Relaxed structures: amorphous La62Zr26Hf12 oxide

A learned potential made each cell by melting and quenching, and DFT then relaxed it at 0 K.

A cell of the glass, with its volume free (Hf4La24O64Zr10), relaxed in r2SCAN+rVV10:
102
Lattice="11.6439 0 0 0 11.6439 0 0 0 11.6439" pbc="T T T"
O 10.728 5.235 0.136
O 10.267 10.726 0.103
Zr 0.216 0.483 0.192
La 3.576 5.551 0.315
O 1.556 2.028 0.386
O 7.628 9.792 0.402
O 10.125 7.918 0.481
O 6.003 0.424 0.743
O 1.729 10.841 0.704
O 7.91 2.591 0.94
Hf 9.538 3.864 0.924
O 4.761 9.478 0.941
O 1.489 4.994 1.001
O 5.114 3.611 1.119
O 5.486 6.89 1.105
O 7.997 5.214 1.152
Zr 0.315 6.81 1.156
O 2.434 7.748 1.501
Zr 9.891 9.49 1.733
O 11.435 0.617 2.334
O 0.017 8.894 2.292
O 8.654 11.612 2.332
Zr 4.198 8.025 2.485
La 6.635 10.206 2.525
La 6.271 2.083 2.558
La 1.151 2.799 2.71
O 10.204 3.339 2.701
La 6.131 5.507 2.886
O 8.51 8.519 2.876
O 2.797 1.17 3.02
O 0.098 6.032 3.103
La 1.62 10.53 3.072
O 3.849 6.16 3.236
Hf 9.796 1.353 3.419
O 5.934 7.985 3.779
O 3.678 9.562 3.755
O 5.771 0.427 4.235
O 8.019 2.156 4.235
O 5.607 3.592 4.315
La 9.918 5.22 4.341
O 7.657 5.916 4.597
O 2.117 3.446 4.71
La 1.983 5.877 4.698
O 11.235 1.916 4.763
Hf 7.793 7.974 4.781
O 7.361 10.013 4.789
O 0.17 10.193 4.949
O 9.442 0.054 4.987
La 3.588 1.6 5.148
Zr 7.481 0.361 5.357
O 9.718 7.605 5.511
O 1.486 7.832 5.822
La 4.94 9.614 5.836
O 11.311 5.223 5.973
Zr 11.2 0.163 6.06
Zr 6.637 3.66 6.059
Hf 11.33 8.599 6.129
O 1.514 0.728 6.29
La 0.653 3.268 6.749
O 7.164 8.16 6.747
O 5.067 2.456 6.832
O 8.59 4.208 6.761
O 7.475 1.813 7.033
O 6.659 11.048 6.984
O 2.299 5.095 7.099
O 4.178 0.009 7.194
O 5.779 4.94 7.225
O 4.167 8.096 7.202
O 10.572 10.149 7.334
O 10.524 1.453 7.527
O 11.419 7.602 7.94
La 9.647 6.108 7.978
Zr 5.749 0.918 8.136
Zr 9.166 2.745 8.104
La 2.184 7.258 8.106
La 8.137 9.754 8.212
La 3.807 3.942 8.435
La 5.821 6.953 8.376
La 2.153 0.071 8.506
O 1.881 2.516 8.614
O 10.644 4.084 8.676
O 1.827 9.441 9.04
O 9.111 8.05 9.386
O 3.907 6.199 9.597
O 7.03 11.477 9.608
O 5.236 2.216 9.654
O 8.244 2.512 9.823
O 7.456 5.71 9.793
O 6.305 8.768 9.832
La 11.195 9.115 9.898
O 0.323 11.614 9.938
O 4.093 11.209 10.246
La 0.71 3.732 10.6
O 3.162 3.72 10.693
La 6.668 3.855 10.855
O 1.02 7.472 10.9
Zr 5.85 10.362 10.968
La 2.75 9.184 11.204
La 8.44 0.633 11.472
La 7.883 7.338 11.472
La 3.828 1.638 11.612
O 10.53 2.266 11.638

A cell of the glass, with its volume free (Hf5La22O61Zr9), relaxed in r2SCAN+rVV10:
97
Lattice="11.1889 0 0 0 11.1889 0 0 0 11.1889" pbc="T T T"
O 9.74 1.534 0.076
O 5.647 6.308 0.13
O 1.794 6.858 0.144
O 7.902 4.193 0.161
O 9.805 6.74 0.248
O 3.064 2.812 0.469
La 0.922 2.29 0.712
O 6.795 1.176 0.766
O 11.175 9.472 0.906
O 8.707 10.258 0.955
O 2.12 0.107 1.051
Zr 5.852 4.518 1.169
O 7.524 7.801 1.549
Zr 9.569 8.376 1.485
La 4.231 0.773 1.569
Hf 8.635 0.936 1.79
Zr 4.781 7.686 1.751
La 9.668 4.91 1.889
O 4.031 5.592 2.028
Zr 1.782 6.24 2.022
O 5.365 9.875 1.988
O 1.06 4.257 2.294
O 2.826 8.047 2.425
O 5.271 3.004 2.461
O 11.139 6.909 2.479
O 7.167 5.06 2.611
O 9.034 2.769 2.655
La 1.021 10.198 2.879
O 10.352 0.497 3.003
O 7.503 0.552 3.509
La 3.298 3.758 3.463
O 9.541 8.646 3.524
O 1.883 1.773 3.575
O 5.295 7.855 3.799
O 3.251 10.503 3.818
La 7.533 7.184 4
La 7.08 3.107 4.103
La 10.867 2.625 4.348
La 5.674 10.482 4.299
O 9.796 4.849 4.402
O 2.118 5.951 4.36
O 4.581 1.494 4.868
La 10.995 6.94 4.915
La 3.249 7.98 4.896
La 9.274 10.644 4.907
O 1.017 8.988 4.982
Zr 2.628 0.699 5.212
O 7.339 9.278 5.279
O 7.05 5.379 5.367
O 4.399 4.119 5.455
O 8.912 1.868 5.683
O 0.635 0.621 5.912
O 9.095 7.045 6.298
O 6.711 3.102 6.552
O 0.184 3.608 6.555
O 3.448 10.492 6.572
O 2.663 2.24 6.669
La 9.028 4.665 6.702
Zr 5.624 5.291 6.737
O 4.143 6.687 6.741
Hf 4.823 2.331 6.762
La 2.286 4.906 6.802
O 6.012 0.513 7.078
O 1.015 6.816 7.114
O 9.064 10.64 7.294
La 1.134 9.363 7.421
Zr 7.982 1.308 7.501
La 7.719 8.606 7.514
Zr 0.649 1.813 7.721
O 4.5 4.074 7.983
O 6.554 6.363 8.216
O 9.873 2.03 8.416
Hf 4.493 10.631 8.379
O 4.413 1.677 8.726
O 5.705 9.122 8.651
O 0.724 0.069 8.777
O 3.056 9.214 8.809
O 7.47 2.741 8.964
O 9.401 5.03 8.962
O 1.587 2.672 9.299
O 2.648 5.239 9.274
La 4.305 7.096 9.286
O 7.526 0.235 9.404
O 0.238 8.576 9.38
Hf 3.425 3.393 9.715
La 0.292 6.229 9.65
O 8.387 8.64 9.773
La 9.867 10.575 9.866
Hf 6.183 1.663 10.104
Zr 9.242 3.241 10.071
La 7.817 6.391 10.298
O 4.821 0.023 10.438
O 5.327 3.43 10.661
La 2.026 9.284 10.927
O 10.802 4.075 11.068
La 6.617 9.733 11.109
O 4.296 8.496 11.183

A cell of the glass, with its volume free (Hf4La22O61Zr10), relaxed in r2SCAN+rVV10:
97
Lattice="11.4122 0 0 0 11.4122 0 0 0 11.4122" pbc="T T T"
La 0.151 4.068 0.188
O 0.534 1.469 0.305
La 4.059 5.385 0.342
O 1.786 6.123 0.507
O 5.787 3.621 0.834
O 9.328 3.679 0.838
O 5.315 7.526 0.871
La 9.775 7.823 0.994
La 4.072 9.54 1.029
O 5.004 0.831 1.147
O 7.809 9.256 1.388
O 2.043 10.759 1.503
La 10.651 0.231 1.851
La 2.748 1.572 2.051
O 7.782 5.797 2.149
O 10.632 5.771 2.132
Zr 6.14 2.245 2.286
O 1.286 3.513 2.339
O 7.498 0.611 2.375
Hf 9.118 4.432 2.624
O 11.13 9.16 2.557
O 3.944 5.564 2.791
La 1.518 6.156 2.841
O 10.038 2.292 3.025
O 2.69 8.278 2.982
La 6.042 6.988 3.162
O 5.494 9.476 3.23
Zr 1.56 9.826 3.246
Hf 7.474 10.064 3.226
O 4.54 2.419 3.397
O 0.993 0.99 3.618
O 7.506 3.283 3.563
Hf 0.282 2.838 4.01
O 9.307 10.78 3.982
O 7.964 8.294 4.063
O 3.142 10.964 4.141
O 9.981 4.319 4.582
La 8.599 1.405 4.739
O 1.311 4.521 4.727
La 3.982 4.321 4.764
O 0.418 7.106 4.892
La 10.043 8.737 5.011
Zr 4.78 10.323 5.049
O 0.807 9.793 5.187
O 6.769 10.965 5.183
O 5.855 5.776 5.317
Zr 11.148 5.462 5.766
O 11.266 1.973 5.872
La 7.702 4.569 5.918
O 5.773 3.001 5.969
La 1.656 0.331 6.17
O 4.369 8.843 6.271
La 2.06 8.023 6.428
O 9.407 6.242 6.504
O 4.099 0.14 6.636
O 2.764 2.712 6.628
O 3.169 5.649 6.705
O 8.895 2.564 6.818
Zr 4.662 2.016 7.183
O 9.528 9.185 7.306
O 0.336 4.426 7.352
La 7.408 9.931 7.686
O 1.856 9.906 7.764
Zr 10.891 2.636 7.858
Hf 2.368 4.32 8.021
La 5.232 5.899 8.021
O 0.698 7.158 8.069
O 7.167 4.268 8.307
O 6.055 1.105 8.394
O 0.417 0.907 8.489
O 8.68 0.276 8.606
Zr 7.889 2.167 8.6
O 4.211 3.483 8.633
O 5.972 8.074 8.578
La 3.928 9.867 8.737
La 9.779 6.98 8.763
La 10.633 10.32 9.21
O 9.622 3.082 9.333
O 1.11 3.25 9.316
O 2.891 5.726 9.413
O 3.315 0.487 9.68
O 8.143 9.198 9.755
Zr 1.67 1.52 10.14
Zr 1.394 7.13 10.113
O 11.064 5.809 10.244
O 5.796 5.943 10.252
O 2.88 8.538 10.403
La 4.964 1.98 10.515
O 11.154 8.401 10.457
O 7.348 2.073 10.581
Zr 6.564 7.919 10.568
O 5.611 9.865 10.658
O 8.321 6.805 10.756
La 7.69 4.519 10.883
La 7.616 11.132 11.226
O 2.899 2.788 11.301
O 9.848 10.857 11.343

A cell of the glass, with its volume free (Hf5La24O64Zr9), relaxed in r2SCAN+rVV10:
102
Lattice="11.5439 0 0 0 11.5439 0 0 0 11.5439" pbc="T T T"
O 10.747 2.289 0.084
La 1.207 7.712 0.195
O 1.394 0.137 0.32
Zr 1.51 2.203 0.39
O 3.331 6.684 0.434
O 2.796 9.5 0.424
O 5.282 1.673 0.668
La 7.337 5.149 0.885
O 3.01 3.479 1.015
O 8.85 9.876 1.1
O 9.668 4.535 1.224
O 8.544 7.226 1.269
La 7.331 0.502 1.445
O 0.509 5.825 1.393
O 0.002 9.527 1.491
O 6.044 7.267 1.597
O 6.023 9.924 1.556
O 8.052 2.722 2.002
Hf 10.159 2.696 2.04
O 9.874 0.626 2.121
Zr 1.873 10.443 2.059
O 0.713 2.508 2.246
Hf 4.277 2.421 2.291
O 5.463 4.128 2.32
La 4.318 6.193 2.439
Hf 7.408 8.662 2.424
O 3.16 0.543 2.564
La 10.024 6.203 2.869
O 3.058 9.061 2.991
Zr 10.112 10.376 3.107
O 5.834 1.603 3.326
La 1.321 4.657 3.414
O 7.723 5.308 3.441
O 7.855 10.629 3.373
O 9.266 8.4 3.565
La 4.91 10.673 3.592
O 0.602 10.907 3.6
Zr 7.034 3.364 3.695
O 10.587 3.882 3.712
O 3.09 3.084 3.903
O 0.459 6.986 4.194
O 6.394 8.415 4.211
O 3.293 6.032 4.455
La 1.856 1.081 4.771
O 8.257 2.465 5.005
La 2.386 8.186 5.079
O 10.004 10.407 5.198
O 3.226 10.591 5.332
O 5.956 4.095 5.388
La 7.084 6.402 5.501
O 5.765 0.039 5.603
La 7.647 10.128 5.639
La 10.569 8.042 5.693
O 1.04 4.375 5.911
O 9.332 5.809 5.923
La 10.146 3.488 6.006
La 3.67 4.177 5.982
O 0.194 1.454 6.435
O 3.368 1.807 6.516
La 6.59 1.972 6.654
O 0.857 9.287 6.804
O 8.506 8.298 6.91
Zr 4.266 11.07 7.044
O 2.356 6.942 7.118
O 5.557 9.605 7.368
La 10.798 11.063 7.451
O 8.437 0.294 7.557
Zr 1.024 5.404 7.694
O 6.749 5.957 7.772
O 11.299 7.105 7.785
O 7.987 3.336 7.914
O 2.674 4.273 8.175
O 5.519 0.655 8.295
La 1.723 2.014 8.331
O 10.866 4.365 8.333
La 9.148 6.461 8.329
O 2.547 11.251 8.263
Hf 1.49 8.271 8.468
La 7.086 10.374 8.989
O 11.135 0.962 9.228
Zr 6.623 4.582 9.154
O 5.212 3.154 9.287
O 3.19 8.74 9.442
La 9.094 2.134 9.472
O 1.417 6.375 9.702
O 9.379 9.983 9.829
O 0.753 9.634 9.903
Hf 5.143 1.3 10.247
O 8.347 4.57 10.245
O 7.202 8.269 10.272
Zr 2.671 10.696 10.256
O 3.064 1.369 10.372
O 1.309 3.48 10.43
O 4.8 10.781 10.406
O 7.318 0.919 10.487
La 3.338 4.828 10.452
O 10.244 7.088 10.494
O 5.673 5.527 10.674
La 10.964 4.841 10.902
Zr 8.935 8.439 11.151
La 4.934 8.413 11.251
La 10.725 11.193 11.299

A cell of the glass, with its volume free (Hf4La22O61Zr10), relaxed in r2SCAN+rVV10:
97
Lattice="11.4571 0 0 0 11.4571 0 0 0 11.4571" pbc="T T T"
La 2.65 5.317 0.075
Zr 5.967 2.087 0.177
Zr 11.358 3.246 0.22
O 7.249 0.508 0.445
O 1.72 2.331 0.437
O 6.118 6.009 0.477
La 10.834 8.334 0.612
La 0.72 0.113 0.878
O 3.541 7.365 0.858
O 1.414 9.395 0.874
La 8.586 5.131 1.122
O 9.673 10.581 1.163
O 8.907 7.322 1.65
O 10.849 4.267 1.825
O 6.024 8.677 1.867
O 2.724 4.581 2.148
Zr 5.059 6.989 2.064
O 5.395 2.138 2.166
O 10.768 1.359 2.35
O 0.419 7.247 2.527
O 2.395 11.436 2.494
La 6.602 10.99 2.583
La 2.835 2.246 2.868
O 7.989 3.818 2.87
La 2.054 9.116 3.13
O 5.89 5.582 3.446
O 11.239 9.797 3.426
Zr 9.902 11.29 3.39
Zr 6.165 3.545 3.497
O 8.044 1.008 3.698
La 1.227 5.438 3.672
O 3.698 7.146 3.652
O 8.373 9.784 3.826
La 10.026 3.055 3.857
La 9.918 7.799 3.858
O 1.021 3.041 4.069
O 4.165 3.911 4.498
O 10.236 5.39 4.478
O 5.381 10.69 4.554
O 10.347 0.856 5.116
Hf 4.488 5.916 5.092
O 3.355 1.449 5.224
O 6.501 3.044 5.39
O 0.415 7.324 5.376
La 6.886 9.051 5.52
O 2.583 9.591 5.469
La 8.019 1.13 6.047
O 5.979 6.939 5.959
Zr 3.949 11.039 6.06
La 1.039 1.956 6.175
Zr 4.555 2.784 6.316
O 2.998 6.717 6.279
O 9.041 7.352 6.266
Zr 10.705 5.834 6.42
O 9.029 3.136 6.506
O 0.69 4.399 6.451
Zr 1.572 8.349 6.726
O 4.761 4.798 6.885
La 7.433 5.107 6.95
O 5.343 1.037 7.05
O 5.128 9.714 7.122
O 7.96 10.294 7.087
O 0.095 9.652 7.366
O 2.342 0.094 7.461
O 2.945 2.893 7.621
La 2.391 5.115 7.922
O 0.389 6.764 7.971
O 9.68 5.262 8.12
La 4.847 7.571 8.119
O 11.403 1.422 8.247
La 9.497 8.88 8.218
O 2.618 8.397 8.471
O 6.815 3.807 8.636
Hf 0.694 11.118 8.636
La 9.334 2.9 8.908
La 6.222 11.01 8.892
O 8.165 0.985 9.183
O 6.754 6.522 9.157
O 4.071 5.783 9.605
Hf 10.97 5.957 9.677
La 2.974 1.877 9.781
O 0.966 4.277 9.996
O 5.284 9.003 10.002
O 8.063 9.829 9.979
O 10.71 10.401 9.963
Hf 5.9 4.877 10.099
O 9.621 7.358 10.188
O 1.965 11.242 10.214
O 4.908 0.863 10.403
O 9.948 4.488 10.728
La 2.947 8.97 10.69
O 0.896 6.919 10.809
O 4.499 3.477 10.895
Zr 9.035 11.443 10.86
O 10.309 1.686 10.988
La 7.179 8.062 11.109
O 7.185 3.603 11.257

A cell of the glass, with its volume free (Hf4La24O64Zr10), relaxed in r2SCAN+rVV10:
102
Lattice="11.5498 0 0 0 11.5498 0 0 0 11.5498" pbc="T T T"
O 5.789 2.234 0.002
O 5.944 10.769 0.15
O 11.146 0.129 0.353
O 8.723 10.388 0.525
O 8.692 1.643 0.673
La 1.837 11.324 0.715
La 7.447 3.903 0.785
O 4.567 7.426 0.77
O 6.781 6.165 0.967
La 7.497 8.44 0.981
La 3.079 3.478 1.186
La 2.282 7.566 1.174
O 0.319 3.12 1.344
La 11.059 5.437 1.403
Zr 9.69 0.143 1.771
O 1.906 5.333 1.936
La 6 0.612 1.964
O 3.721 1.243 1.983
O 2.936 9.693 2.011
O 4.981 4.501 2.295
O 9.02 4.901 2.434
Zr 5.318 6.48 2.428
O 0.238 7.277 2.647
O 10.743 10.199 2.872
O 1.278 0.745 2.996
O 5.9 8.635 3.02
O 7.058 2.461 3.173
Zr 0.491 2.674 3.228
O 8.101 11.493 3.183
O 3.558 7.228 3.281
O 8.732 7.867 3.265
O 10.246 1.542 3.358
Zr 4.015 9.336 3.624
O 2.506 3.05 3.668
Hf 10.638 8.419 3.794
Zr 3.165 0.952 3.901
O 4.943 11.185 3.89
O 11.474 4.353 4.136
Zr 8.651 5.717 4.149
O 6.601 6.037 4.134
La 1.706 6.031 4.34
Zr 8.486 1.689 4.462
La 5.758 3.811 4.556
La 7.492 9.598 4.594
O 2.462 10.709 4.705
La 0.064 11.36 4.913
O 10.182 6.646 5.088
O 0.736 8.507 5.127
O 8.459 3.837 5.208
O 3.741 4.969 5.268
O 4.315 1.996 5.366
O 3.9 8.592 5.527
O 9.777 9.65 5.454
O 1.338 1.928 5.668
O 7.456 0.457 5.758
O 9.966 1.438 5.997
Hf 2.801 3.315 6.042
La 5.18 6.806 6.303
O 7.161 8.179 6.41
La 10.945 3.603 6.491
Zr 2.342 9.556 6.461
O 1.46 4.745 6.631
O 6.093 4.731 6.795
La 10.835 7.806 7.023
La 5.467 0.633 7.076
O 0.684 10.67 7.191
O 3.62 10.791 7.404
La 9.173 11.271 7.41
O 1.85 7.957 7.626
O 3.406 2.902 7.94
O 10.277 5.366 7.95
La 7.759 4.243 8.118
O 5.267 7.786 8.411
Hf 7.357 8.385 8.441
O 9.286 9.118 8.42
O 6.847 10.531 8.424
La 2.034 0.835 8.602
O 6.705 2.098 8.556
O 0.358 2.788 8.59
O 8.038 6.516 8.918
La 1.738 4.707 9.102
O 11.335 7.63 9.343
O 4.55 0.79 9.413
O 9.637 0.468 9.502
Hf 1.64 8.385 9.596
Zr 4.985 2.789 9.76
La 4.799 9.992 9.836
Zr 9.903 6.043 9.911
O 2.446 10.244 9.869
O 6.319 4.366 9.968
O 2.763 6.978 10.263
La 7.473 0.562 10.446
La 5.267 6.391 10.377
O 6.74 8.462 10.395
O 3.65 4.2 10.498
O 9.151 4.255 10.646
La 10.331 9.582 10.637
La 10.916 2.311 10.72
O 0.13 5.117 10.679
O 1.798 1.645 10.797
O 0.864 8.986 11.449
O 9.572 7.352 11.47
